Relaxed crystal structures

AgTaO3 (R-3c), relaxed in r2SCAN+U:
{"group": "R-3c", "cell": {"a": 5.522, "c": 13.763}, "sites": [["Ag", "6a", 0, 0, 0.25], ["Ta", "6b", 0, 0, 0], ["O", "18e", 0.442, 0, 0.25]]}

BaCeO3 (R-3c), relaxed in r2SCAN+U:
{"group": "R-3c", "cell": {"a": 6.272, "c": 15.122}, "sites": [["Ba", "6a", 0, 0, 0.25], ["Ce", "6b", 0, 0, 0], ["O", "18e", 0.4293, 0, 0.25]]}

LaGaO3 (R-3c), relaxed in r2SCAN+U:
{"group": "R-3c", "cell": {"a": 5.531, "c": 13.35}, "sites": [["La", "6a", 0, 0, 0.25], ["Ga", "6b", 0, 0, 0], ["O", "18e", 0.4389, 0, 0.25]]}

BiGaO3 (R-3c), relaxed in r2SCAN:
{"group": "R-3c", "cell": {"a": 5.516, "c": 13.202}, "sites": [["Bi", "6a", 0, 0, 0.25], ["Ga", "6b", 0, 0, 0], ["O", "18e", 0.4241, 0, 0.25]]}

HgTiO3 (R-3c), relaxed in r2SCAN+U:
{"group": "R-3c", "cell": {"a": 5.391, "c": 13.651}, "sites": [["Hg", "6a", 0, 0, 0.25], ["Ti", "6b", 0, 0, 0], ["O", "18e", 0.4158, 0, 0.25]]}

SrPbO3 (R-3c), relaxed in r2SCAN:
{"group": "R-3c", "cell": {"a": 5.998, "c": 14.274}, "sites": [["Sr", "6a", 0, 0, 0.25], ["Pb", "6b", 0, 0, 0], ["O", "18e", 0.4135, 0, 0.25]]}

CaTiO3 (R-3c), relaxed in r2SCAN+U:
{"group": "R-3c", "cell": {"a": 5.432, "c": 13.191}, "sites": [["Ca", "6a", 0, 0, 0.25], ["Ti", "6b", 0, 0, 0], ["O", "18e", 0.4301, 0, 0.25]]}

AcGaO3 (R-3c), relaxed in r2SCAN+U:
{"group": "R-3c", "cell": {"a": 5.593, "c": 13.636}, "sites": [["Ac", "6a", 0, 0, 0.25], ["Ga", "6b", 0, 0, 0], ["O", "18e", 0.4693, 0, 0.25]]}

PbHfO3 (R-3c), relaxed in r2SCAN:
{"group": "R-3c", "cell": {"a": 5.829, "c": 14.191}, "sites": [["Pb", "6a", 0, 0, 0.25], ["Hf", "6b", 0, 0, 0], ["O", "18e", 0.44, 0, 0.25]]}
